Relaxed structures from a DFT study of the Frank partial of vacancy type in Ge (Fd-3m)

They can include metastable forms and reference structures, such as a clean host or a free molecule. Learned potentials proposed many of the starting structures, and made any amorphous part.

A clean dipole's atoms and cell (Ge312), relaxed in r2SCAN:
312
Lattice="22.2133 -21.2202 -2.011 19.8767 21.2202 2.0035 0 0 8.0304" pbc="T T T"
Ge 25.133 -2.05 -0.173
Ge 18.528 -2.037 -0.186
Ge 16.163 -7.614 -0.054
Ge 23.072 -5.301 -0.075
Ge 16.19 -5.207 -0.11
Ge 18.504 -4.458 -0.1
Ge 25.351 -4.437 -0.068
Ge 11.527 -3.841 -0.128
Ge 18.428 -11.763 0.012
Ge 25.511 -11.664 0.024
Ge 20.778 -10.99 0.011
Ge 27.814 -10.672 0.024
Ge 13.769 -10.577 0.007
Ge 20.786 -8.547 -0.034
Ge 27.843 -8.195 -0.009
Ge 13.77 -8.127 -0.042
Ge 23.104 -7.727 -0.03
Ge 30.115 -7.085 -0.006
Ge 30.137 -4.607 -0.024
Ge 20.755 -18.329 0.116
Ge 23.121 -17.496 0.111
Ge 23.145 -15.024 0.068
Ge 16.017 -14.936 0.064
Ge 18.398 -14.224 0.057
Ge 25.487 -14.143 0.066
Ge 34.73 -7.326 0.072
Ge 9.089 -6.658 0.072
Ge 9.108 -4.137 0.105
Ge 37.037 -3.813 0.121
Ge 4.447 -2.931 0.127
Ge 32.327 -3.281 0.154
Ge 39.431 -0.429 0.199
Ge 2.067 0.415 0.206
Ge 4.404 -0.413 0.265
Ge 37.094 0.399 0.261
Ge 32.474 -0.708 0.525
Ge 9.025 0.693 0.528
Ge 11.183 -0.127 1.478
Ge 30.316 0.112 1.475
Ge 15.223 -2.003 1.72
Ge 26.274 1.988 1.718
Ge 21.84 -2.059 1.849
Ge 28.598 -1.652 1.759
Ge 17.465 -1.203 1.811
Ge 24.072 -1.225 1.833
Ge 17.426 1.21 1.835
Ge 24.032 1.189 1.809
Ge 12.9 1.638 1.761
Ge 19.658 2.045 1.849
Ge 19.632 -5.29 1.916
Ge 12.661 -4.768 1.889
Ge 21.928 -4.487 1.923
Ge 15.073 -4.374 1.888
Ge 26.424 4.36 1.886
Ge 19.57 4.473 1.924
Ge 28.837 4.754 1.886
Ge 21.866 5.276 1.915
Ge 21.973 -11.771 2.026
Ge 14.909 -11.503 2.021
Ge 29.012 -11.409 2.038
Ge 17.287 -10.894 2.012
Ge 24.309 -10.907 2.025
Ge 31.259 -10.265 2.018
Ge 17.301 -8.462 1.962
Ge 24.319 -8.452 1.985
Ge 31.306 -7.783 2.011
Ge 19.635 -7.721 1.965
Ge 26.623 -7.504 1.99
Ge 12.629 -7.207 1.96
Ge 26.605 -5.063 1.952
Ge 28.882 -4.035 1.961
Ge 12.616 4.021 1.964
Ge 14.893 5.048 1.954
Ge 28.868 7.192 1.958
Ge 14.875 7.49 1.993
Ge 21.863 7.706 1.964
Ge 10.192 7.768 2.015
Ge 17.179 8.438 1.986
Ge 24.196 8.448 1.96
Ge 10.239 10.251 2.021
Ge 17.189 10.893 2.027
Ge 24.211 10.88 2.012
Ge 12.486 11.394 2.041
Ge 26.588 11.489 2.021
Ge 19.525 11.757 2.026
Ge 24.324 -18.305 2.126
Ge 19.552 -17.511 2.116
Ge 19.587 -15.042 2.072
Ge 26.686 -14.925 2.081
Ge 21.948 -14.232 2.068
Ge 14.903 -13.974 2.062
Ge 28.981 -13.909 2.08
Ge 10.226 -7.648 2.066
Ge 33.526 -6.575 2.086
Ge 5.654 -3.786 2.121
Ge 8.047 -3.03 2.15
Ge 35.84 -2.993 2.139
Ge 5.657 2.978 2.144
Ge 33.451 3.015 2.145
Ge 35.844 3.771 2.114
Ge 7.972 6.56 2.09
Ge 31.271 7.633 2.061
Ge 31.26 10.119 2.053
Ge 26.595 13.96 2.062
Ge 19.55 14.218 2.07
Ge 14.812 14.91 2.084
Ge 21.91 15.028 2.072
Ge 21.946 17.496 2.116
Ge 17.174 18.29 2.128
Ge 33.542 -4.042 2.15
Ge 0.875 -0.412 2.206
Ge 40.623 0.398 2.2
Ge 7.956 4.027 2.155
Ge 35.912 -0.452 2.295
Ge 5.586 0.438 2.3
Ge 7.93 -0.377 2.468
Ge 33.568 0.363 2.465
Ge 11.787 -1.452 3.555
Ge 29.71 1.437 3.552
Ge 14.174 -1.206 3.704
Ge 27.324 1.192 3.702
Ge 25.133 -2.05 3.842
Ge 18.528 -2.037 3.829
Ge 27.331 -1.178 3.771
Ge 14.167 1.164 3.772
Ge 16.365 2.036 3.844
Ge 22.969 2.022 3.828
Ge 23.072 -5.301 3.941
Ge 16.19 -5.207 3.905
Ge 18.504 -4.458 3.915
Ge 25.351 -4.437 3.948
Ge 11.527 -3.841 3.887
Ge 20.77 -1.223 3.851
Ge 20.728 1.208 3.851
Ge 29.97 3.826 3.883
Ge 16.147 4.423 3.949
Ge 22.994 4.444 3.914
Ge 25.308 5.193 3.903
Ge 18.426 5.287 3.941
Ge 18.428 -11.763 4.028
Ge 25.511 -11.664 4.04
Ge 20.778 -10.99 4.026
Ge 27.814 -10.672 4.039
Ge 13.769 -10.577 4.023
Ge 20.786 -8.547 3.981
Ge 27.843 -8.195 4.006
Ge 13.77 -8.127 3.974
Ge 23.104 -7.727 3.985
Ge 16.163 -7.614 3.961
Ge 30.115 -7.085 4.01
Ge 30.137 -4.607 3.991
Ge 11.361 4.593 3.995
Ge 11.383 7.071 4.013
Ge 25.335 7.6 3.959
Ge 18.394 7.713 3.986
Ge 27.728 8.113 3.972
Ge 13.655 8.18 4.009
Ge 20.712 8.533 3.981
Ge 27.729 10.563 4.021
Ge 13.684 10.658 4.042
Ge 20.72 10.976 4.026
Ge 15.987 11.65 4.041
Ge 23.07 11.749 4.027
Ge 20.755 -18.329 4.131
Ge 23.121 -17.496 4.126
Ge 23.145 -15.024 4.083
Ge 16.017 -14.936 4.08
Ge 18.398 -14.224 4.072
Ge 25.487 -14.143 4.082
Ge 34.73 -7.326 4.087
Ge 9.089 -6.658 4.087
Ge 9.108 -4.137 4.12
Ge 37.037 -3.813 4.136
Ge 4.447 -2.931 4.142
Ge 37.051 2.917 4.135
Ge 4.461 3.798 4.141
Ge 32.39 4.122 4.114
Ge 32.409 6.643 4.082
Ge 30.114 11.087 4.06
Ge 16.011 14.128 4.084
Ge 23.099 14.209 4.072
Ge 25.481 14.922 4.079
Ge 18.353 15.01 4.084
Ge 18.377 17.482 4.127
Ge 20.743 18.315 4.131
Ge 32.327 -3.281 4.169
Ge 39.431 -0.429 4.214
Ge 2.067 0.415 4.221
Ge 9.172 3.267 4.174
Ge 4.404 -0.413 4.281
Ge 37.094 0.399 4.276
Ge 32.474 -0.708 4.54
Ge 9.025 0.693 4.543
Ge 11.183 -0.127 5.493
Ge 30.316 0.113 5.49
Ge 15.223 -2.003 5.735
Ge 26.274 1.988 5.733
Ge 28.598 -1.652 5.775
Ge 17.465 -1.203 5.826
Ge 24.071 -1.225 5.848
Ge 24.032 1.189 5.824
Ge 12.9 1.638 5.776
Ge 19.632 -5.29 5.932
Ge 12.661 -4.768 5.904
Ge 21.928 -4.487 5.938
Ge 15.073 -4.374 5.903
Ge 21.84 -2.059 5.864
Ge 17.426 1.21 5.85
Ge 19.658 2.045 5.864
Ge 26.424 4.36 5.901
Ge 19.57 4.473 5.939
Ge 28.837 4.754 5.901
Ge 21.866 5.276 5.93
Ge 21.973 -11.771 6.041
Ge 14.909 -11.503 6.037
Ge 17.287 -10.894 6.028
Ge 24.309 -10.907 6.04
Ge 31.259 -10.265 6.033
Ge 17.301 -8.462 5.977
Ge 24.319 -8.452 6.001
Ge 31.306 -7.782 6.026
Ge 19.635 -7.721 5.98
Ge 26.623 -7.504 6.006
Ge 12.629 -7.207 5.975
Ge 26.605 -5.063 5.967
Ge 28.882 -4.035 5.976
Ge 12.616 4.021 5.979
Ge 14.893 5.048 5.969
Ge 28.868 7.192 5.973
Ge 14.875 7.49 6.008
Ge 21.863 7.706 5.98
Ge 10.192 7.768 6.03
Ge 17.179 8.438 6.001
Ge 24.196 8.448 5.975
Ge 10.239 10.251 6.036
Ge 17.189 10.893 6.042
Ge 24.211 10.88 6.027
Ge 26.588 11.489 6.036
Ge 19.525 11.757 6.041
Ge 24.324 -18.305 6.142
Ge 19.552 -17.511 6.131
Ge 19.587 -15.042 6.087
Ge 26.686 -14.925 6.096
Ge 21.948 -14.232 6.084
Ge 14.903 -13.974 6.078
Ge 28.981 -13.909 6.095
Ge 29.012 -11.409 6.053
Ge 10.226 -7.648 6.081
Ge 33.526 -6.575 6.101
Ge 5.654 -3.786 6.136
Ge 35.844 3.771 6.13
Ge 7.972 6.56 6.105
Ge 31.271 7.633 6.076
Ge 31.26 10.119 6.068
Ge 12.486 11.394 6.057
Ge 26.595 13.96 6.077
Ge 19.55 14.218 6.085
Ge 14.812 14.91 6.099
Ge 21.91 15.028 6.087
Ge 21.946 17.496 6.131
Ge 17.174 18.29 6.143
Ge 33.542 -4.042 6.165
Ge 8.047 -3.03 6.165
Ge 35.84 -2.993 6.154
Ge 0.875 -0.412 6.221
Ge 40.623 0.398 6.215
Ge 5.657 2.978 6.159
Ge 33.451 3.015 6.16
Ge 7.956 4.027 6.17
Ge 35.911 -0.452 6.31
Ge 5.586 0.438 6.315
Ge 7.93 -0.377 6.483
Ge 33.568 0.363 6.48
Ge 11.787 -1.452 7.57
Ge 29.71 1.437 7.567
Ge 14.174 -1.206 7.719
Ge 27.324 1.192 7.717
Ge 27.331 -1.178 7.786
Ge 14.167 1.164 7.787
Ge 22.969 2.022 7.843
Ge 20.77 -1.223 7.866
Ge 20.728 1.208 7.866
Ge 16.365 2.036 7.86
Ge 29.97 3.826 7.899
Ge 22.994 4.444 7.929
Ge 25.308 5.193 7.918
Ge 16.147 4.423 7.965
Ge 11.361 4.593 8.01
Ge 18.426 5.287 7.956
Ge 11.383 7.071 8.028
Ge 25.335 7.6 7.974
Ge 18.394 7.713 8.001
Ge 27.728 8.113 7.987
Ge 13.655 8.18 8.024
Ge 20.712 8.533 7.996
Ge 27.729 10.563 8.036
Ge 20.72 10.976 8.041
Ge 23.07 11.749 8.042
Ge 32.39 4.122 8.129
Ge 32.409 6.643 8.097
Ge 13.684 10.658 8.058
Ge 30.114 11.087 8.075
Ge 15.987 11.65 8.056
Ge 16.011 14.128 8.099
Ge 23.099 14.209 8.087
Ge 25.481 14.922 8.094
Ge 18.353 15.01 8.1
Ge 18.376 17.482 8.143
Ge 20.743 18.315 8.146
Ge 37.051 2.917 8.151
Ge 9.172 3.266 8.189
Ge 4.461 3.798 8.156

The stacking fault alone (Ge12), relaxed in r2SCAN:
{"group": "R-3m", "cell": {"a": 4.015, "c": 59.129}, "sites": [["Ge", "6c", 0, 0, 0.0624], ["Ge", "6c", 0, 0, 0.1039], ["Ge", "6c", 0, 0, 0.1737], ["Ge", "6c", 0, 0, 0.2155], ["Ge", "6c", 0, 0, 0.3403], ["Ge", "6c", 0, 0, 0.3818]]}

A clean dipole's atoms and cell (Ge308), relaxed in r2SCAN:
308
Lattice="21.3482 -21.3062 -2.2064 20.2616 21.3062 2.0788 0 0 8.0304" pbc="T T T"
Ge 19.138 -18.326 -0.162
Ge 21.526 -17.577 -0.156
Ge 17.033 -11.563 -0.15
Ge 19.414 -8.471 -0.153
Ge 14.828 -7.334 -0.158
Ge 21.788 -5.306 -0.171
Ge 28.699 -5.082 -0.248
Ge 14.888 -4.902 -0.197
Ge 24.102 -4.555 -0.185
Ge 17.252 -4.328 -0.165
Ge 10.294 -3.557 -0.193
Ge 37.737 -2.84 -0.152
Ge 17.313 -1.917 -0.153
Ge 21.611 -15.106 -0.143
Ge 23.969 -14.325 -0.128
Ge 16.997 -14.023 -0.146
Ge 24.015 -11.854 -0.13
Ge 26.344 -11.002 -0.115
Ge 19.386 -10.915 -0.145
Ge 12.431 -10.341 -0.114
Ge 26.388 -8.53 -0.132
Ge 12.456 -7.888 -0.109
Ge 21.738 -7.746 -0.144
Ge 28.679 -7.545 -0.12
Ge 7.85 -6.602 -0.086
Ge 35.319 -6.233 -0.078
Ge 7.924 -4.129 -0.092
Ge 35.318 -3.663 -0.142
Ge 24.223 -2.129 -0.104
Ge 26.553 -1.365 -0.061
Ge 19.629 -1.17 -0.135
Ge 37.906 -0.316 -0.123
Ge 3.325 -2.979 -0.045
Ge 3.528 -0.482 0.003
Ge 33.079 -7.423 0.059
Ge 10.78 4.118 0.443
Ge 31.6 -3.021 1.573
Ge 13.75 -1.483 1.669
Ge 16.381 1.325 1.708
Ge 15.951 -8.223 1.847
Ge 25.19 -5.378 1.83
Ge 18.363 -5.184 1.836
Ge 20.682 -4.459 1.839
Ge 27.464 -4.534 1.787
Ge 13.755 -3.938 1.76
Ge 34.12 -2.617 1.818
Ge 20.747 -2.027 1.847
Ge 16.177 -1.056 1.831
Ge 18.685 2.105 1.833
Ge 22.692 -18.428 1.852
Ge 18.009 -17.439 1.853
Ge 25.131 -15.163 1.88
Ge 18.097 -14.957 1.86
Ge 20.459 -14.256 1.864
Ge 27.47 -14.309 1.907
Ge 20.507 -11.796 1.864
Ge 27.49 -11.824 1.899
Ge 13.56 -11.266 1.879
Ge 22.845 -11.047 1.874
Ge 29.741 -10.783 1.95
Ge 15.919 -10.666 1.862
Ge 22.869 -8.598 1.861
Ge 29.751 -8.346 1.934
Ge 25.181 -7.807 1.869
Ge 18.306 -7.61 1.856
Ge 8.969 -7.534 1.914
Ge 11.325 -6.91 1.882
Ge 11.375 -4.425 1.871
Ge 6.89 -3.136 1.941
Ge 23.048 -1.276 1.858
Ge 39.204 0.478 1.871
Ge 23.237 1.15 1.893
Ge 25.536 1.903 1.909
Ge 34.846 4.18 1.946
Ge 34.905 6.651 1.945
Ge 4.488 -3.839 1.959
Ge 27.642 -2.162 2.001
Ge 7.183 -0.6 1.967
Ge 34.422 -0.084 1.955
Ge 4.824 0.317 1.996
Ge 32.484 3.635 2.03
Ge 25.563 4.321 1.961
Ge 18.736 4.53 1.992
Ge 27.917 4.907 1.982
Ge 21.035 5.299 1.985
Ge 27.946 7.349 1.983
Ge 21.023 7.742 2.016
Ge 30.307 7.935 1.955
Ge 23.349 8.478 2.006
Ge 30.326 10.389 1.968
Ge 23.366 10.925 2.021
Ge 25.718 11.597 2.012
Ge 18.72 11.833 2.041
Ge 25.753 14.057 2.017
Ge 18.748 14.306 2.048
Ge 21.111 15.095 2.035
Ge 21.192 17.566 2.037
Ge 30.082 0.703 2.147
Ge 4.933 2.833 2.073
Ge 7.317 3.681 2.108
Ge 14.165 4.991 2.092
Ge 7.324 6.227 2.107
Ge 14.137 7.42 2.111
Ge 16.385 8.488 2.05
Ge 9.603 9.94 2.146
Ge 16.396 10.96 2.062
Ge 31.796 -6.988 2.151
Ge 9.534 7.447 2.201
Ge 11.73 11.336 2.174
Ge 12.202 3.484 2.491
Ge 32.398 1.254 2.673
Ge 29.94 -1.637 2.802
Ge 31.077 -4.821 3.179
Ge 28.671 -5.261 3.748
Ge 14.823 -7.301 3.832
Ge 14.876 -4.855 3.786
Ge 24.073 -4.549 3.839
Ge 17.251 -4.316 3.83
Ge 35.351 -3.708 3.767
Ge 37.768 -2.863 3.821
Ge 17.343 -1.903 3.823
Ge 12.694 -0.753 3.772
Ge 19.824 1.257 3.835
Ge 15.52 2.089 3.825
Ge 19.139 -18.336 3.857
Ge 21.523 -17.587 3.863
Ge 21.601 -15.119 3.873
Ge 23.956 -14.347 3.887
Ge 16.996 -14.027 3.868
Ge 23.99 -11.884 3.887
Ge 17.036 -11.57 3.869
Ge 26.309 -11.055 3.902
Ge 19.389 -10.918 3.873
Ge 12.433 -10.34 3.88
Ge 26.295 -8.609 3.895
Ge 19.421 -8.476 3.865
Ge 12.457 -7.884 3.865
Ge 21.748 -7.751 3.871
Ge 28.542 -7.659 3.908
Ge 7.849 -6.612 3.93
Ge 35.358 -6.301 3.863
Ge 21.773 -5.313 3.851
Ge 24.079 -2.122 3.881
Ge 26.343 -1.329 3.876
Ge 19.67 -1.168 3.859
Ge 38.024 -0.348 3.893
Ge 35.75 0.604 3.938
Ge 26.556 1.065 3.942
Ge 22.131 2.004 3.893
Ge 35.901 3.158 3.947
Ge 33.233 -7.694 3.976
Ge 7.917 -4.143 3.951
Ge 10.281 -3.565 3.951
Ge 3.32 -2.975 3.972
Ge 3.515 -0.476 3.984
Ge 8.378 0.253 4.024
Ge 1.168 0.388 4.003
Ge 13.2 1.57 4.004
Ge 28.892 1.667 4.04
Ge 29.006 4.077 4.017
Ge 22.152 4.442 3.979
Ge 31.368 4.652 3.981
Ge 24.465 5.17 3.983
Ge 17.647 5.365 4.026
Ge 31.409 7.077 3.983
Ge 24.479 7.606 4.005
Ge 33.789 7.589 3.953
Ge 26.834 8.235 4.006
Ge 19.895 8.597 4.031
Ge 26.849 10.69 4.011
Ge 19.896 11.046 4.049
Ge 29.21 11.304 3.99
Ge 22.236 11.805 4.032
Ge 22.275 14.267 4.043
Ge 24.646 14.984 4.03
Ge 17.622 17.611 4.035
Ge 20.015 18.407 4.045
Ge 8.548 2.896 4.13
Ge 3.734 3.665 4.076
Ge 15.41 4.471 4.086
Ge 17.588 7.791 4.058
Ge 12.904 8.083 4.098
Ge 12.973 10.553 4.103
Ge 15.202 11.719 4.073
Ge 15.23 14.228 4.074
Ge 17.567 15.122 4.057
Ge 20.184 20.9 4.069
Ge 10.736 6.745 4.203
Ge 10.758 4.234 4.308
Ge 10.385 -1.164 4.576
Ge 32.394 1.22 5.248
Ge 32.09 -4.474 5.519
Ge 29.807 -1.714 5.53
Ge 25.194 -5.399 5.823
Ge 18.349 -5.17 5.849
Ge 27.461 -4.539 5.77
Ge 13.783 -4.027 5.823
Ge 34.182 -2.936 5.787
Ge 27.453 -2.14 5.845
Ge 13.91 -1.61 5.75
Ge 16.282 -1.08 5.842
Ge 16.597 1.298 5.828
Ge 22.701 -18.423 5.869
Ge 17.989 -17.449 5.863
Ge 25.14 -15.149 5.898
Ge 18.088 -14.965 5.876
Ge 20.452 -14.264 5.88
Ge 27.478 -14.282 5.924
Ge 20.503 -11.804 5.882
Ge 27.518 -11.787 5.913
Ge 13.547 -11.254 5.896
Ge 22.839 -11.056 5.892
Ge 15.911 -10.658 5.87
Ge 29.77 -10.695 5.95
Ge 22.854 -8.609 5.888
Ge 15.937 -8.206 5.85
Ge 29.833 -8.228 5.893
Ge 25.159 -7.823 5.899
Ge 18.299 -7.601 5.866
Ge 8.968 -7.536 5.933
Ge 11.351 -7.02 5.898
Ge 11.411 -4.592 5.887
Ge 20.671 -4.451 5.859
Ge 20.746 -2.017 5.896
Ge 23.069 -1.276 5.932
Ge 34.356 -0.232 5.852
Ge 39.221 0.466 5.921
Ge 30.106 0.668 5.937
Ge 23.194 1.154 5.932
Ge 18.838 2.105 5.884
Ge 32.485 3.612 5.915
Ge 34.839 4.198 5.933
Ge 32.03 -6.948 5.952
Ge 4.478 -3.847 5.971
Ge 6.855 -3.109 5.952
Ge 7.021 -0.545 5.978
Ge 4.714 0.341 6.012
Ge 25.506 1.891 5.968
Ge 25.559 4.313 5.998
Ge 18.767 4.528 6.007
Ge 27.912 4.914 6.037
Ge 21.053 5.307 5.997
Ge 34.899 6.662 5.958
Ge 27.942 7.355 6.031
Ge 21.034 7.746 6.026
Ge 30.305 7.942 6.013
Ge 23.356 8.483 6.014
Ge 30.326 10.396 6.006
Ge 23.369 10.926 6.03
Ge 25.72 11.594 6.02
Ge 25.753 14.053 6.029
Ge 4.926 2.846 6.091
Ge 7.323 3.698 6.133
Ge 14.136 5.133 6.096
Ge 7.327 6.229 6.131
Ge 14.112 7.544 6.125
Ge 16.384 8.533 6.073
Ge 16.387 10.994 6.094
Ge 11.817 11.145 6.15
Ge 18.715 11.851 6.063
Ge 18.735 14.321 6.077
Ge 21.104 15.102 6.057
Ge 21.186 17.572 6.058
Ge 9.574 7.37 6.239
Ge 9.622 9.878 6.177
Ge 12.011 3.846 6.414
Ge 13.088 1.694 6.581
Ge 10.376 -1.166 7.163
Ge 30.624 -3.508 7.251
Ge 12.683 -0.527 7.591
Ge 15.288 2.118 7.675
Ge 8.393 0.223 7.939
Ge 35.576 0.656 7.896
Ge 19.847 1.253 7.91
Ge 22.129 2.015 7.945
Ge 35.859 3.184 7.936
Ge 1.196 0.391 8.043
Ge 26.669 1.034 7.952
Ge 29.075 1.505 8.034
Ge 29.041 3.965 8.023
Ge 22.146 4.45 8.001
Ge 31.407 4.482 7.988
Ge 24.453 5.187 7.999
Ge 17.632 5.344 8.021
Ge 31.437 6.964 7.992
Ge 24.468 7.619 8.021
Ge 33.79 7.585 7.973
Ge 26.816 8.259 8.026
Ge 19.893 8.585 8.04
Ge 26.839 10.703 8.029
Ge 29.196 11.318 8.008
Ge 22.239 11.796 8.044
Ge 24.644 14.976 8.041
Ge 8.55 2.854 8.14
Ge 3.74 3.675 8.099
Ge 15.376 4.473 8.054
Ge 17.585 7.771 8.059
Ge 19.899 11.035 8.058
Ge 15.177 11.744 8.113
Ge 15.172 14.268 8.125
Ge 22.278 14.259 8.054
Ge 17.536 15.128 8.093
Ge 17.58 17.616 8.069
Ge 19.995 18.406 8.07
Ge 20.21 20.898 8.113
Ge 12.896 8.084 8.181
Ge 12.945 10.578 8.21
Ge 10.76 6.684 8.298
